Relaxed crystal structures

Sr3MgTa2O9 (P-3m1), relaxed in r2SCAN+rVV10:
{"group": "P-3m1", "cell": {"a": 5.639, "c": 6.934}, "sites": [["Sr", "1a", 0, 0, 0], ["Sr", "2d", "1/3", "2/3", 0.3376], ["Mg", "1b", 0, 0, 0.5], ["Ta", "2d", "1/3", "2/3", 0.8207], ["O", "3e", 0.5, 0, 0], ["O", "6i", 0.1688, 0.8312, 0.6717]]}

Sr2YTaO6 (P21/c), relaxed in r2SCAN+rVV10:
{"group": "P2_1/c", "cell": {"a": 5.791, "b": 5.866, "c": 10.042, "beta": 125.03}, "sites": [["Sr", "4e", 0.2579, 0.0365, 0.7497], ["Y", "2a", 0, 0, 0], ["Ta", "2d", 0.5, 0, 0.5], ["O", "4e", 0.1841, 0.0239, 0.2653], ["O", "4e", 0.2668, 0.6965, 0.0412], ["O", "4e", 0.3512, 0.2249, 0.0449]]}

Sr2CaMoO6 (P21/c), relaxed in r2SCAN+rVV10:
{"group": "P2_1/c", "cell": {"a": 5.733, "b": 5.847, "c": 9.948, "beta": 125}, "sites": [["Sr", "4e", 0.2583, 0.0436, 0.7488], ["Ca", "2a", 0, 0, 0], ["Mo", "2d", 0.5, 0, 0.5], ["O", "4e", 0.1904, 0.026, 0.2728], ["O", "4e", 0.2714, 0.6874, 0.0403], ["O", "4e", 0.3637, 0.2314, 0.0471]]}

Sr2CaMoO6 (I4/m), relaxed in r2SCAN+rVV10:
{"group": "I4/m", "cell": {"a": 5.716, "c": 8.335}, "sites": [["Sr", "4d", 0, 0.5, 0.25], ["Ca", "2a", 0, 0, 0], ["Mo", "2b", 0, 0, 0.5], ["O", "4e", 0, 0, 0.2692], ["O", "8h", 0.2078, 0.3373, 0]]}
